Relaxed surfaces of Cu2Ni2H3 (Cmmm)

Miller indices refer to the conventional cell with roughly a = 5.3 Å, b = 7.5 Å, c = 2.7 Å. A slab's termination, or an adsorbate's site, needn't be the most stable one. Unless it was free, the lattice is the bulk crystal's, which may come from another functional.

A (110) slab (16 Cu, 24 H and 16 Ni atoms), relaxed in r2SCAN:
56
Lattice="4.5699 0 0 0 5.1559 0 0 0 31.2301" pbc="T T F"
H 0.728 0 7.31
H 4.248 2.578 7.367
Cu 2.39 0 8.071
Cu 2.597 2.578 8.115
Ni 0.168 1.272 8.266
Ni 0.168 3.884 8.266
H 1.668 1.378 9.023
H 1.668 3.778 9.023
H 3.903 0 9.136
Ni 3.013 1.289 10.268
Cu 0.701 2.578 10.331
Ni 3.013 3.867 10.268
Cu 0.726 0 10.393
H 2.321 0 11.289
H 2.315 2.578 11.285
Cu 3.901 2.578 12.325
Cu 3.891 0 12.357
Ni 1.617 1.291 12.455
Ni 1.617 3.865 12.455
H 0.827 0 13.478
H 3.098 1.294 13.473
H 0.831 2.578 13.459
H 3.098 3.862 13.473
Ni 0.021 1.292 14.511
Ni 0.021 3.864 14.511
Cu 2.312 0 14.617
Cu 2.313 2.578 14.62
H 3.903 0 15.619
H 3.91 2.578 15.611
Cu 0.93 0 16.61
Cu 0.931 2.578 16.613
Ni 3.222 1.286 16.719
Ni 3.222 3.87 16.719
H 2.412 0 17.772
H 0.145 1.284 17.758
H 2.416 2.578 17.752
H 0.145 3.872 17.758
Ni 1.626 1.287 18.776
Ni 1.626 3.869 18.776
Cu 3.912 0 18.905
Cu 3.922 2.578 18.874
H 0.928 0 19.945
H 0.922 2.578 19.941
Cu 2.517 2.578 20.837
Cu 2.542 0 20.899
Ni 0.23 1.289 20.962
Ni 0.23 3.867 20.962
H 3.91 2.578 22.095
H 1.575 1.2 22.208
H 1.575 3.956 22.208
Ni 3.075 1.306 22.965
Ni 3.075 3.849 22.965
Cu 0.646 0 23.116
Cu 0.853 2.578 23.159
H 3.565 0 23.863
H 2.515 2.578 23.92
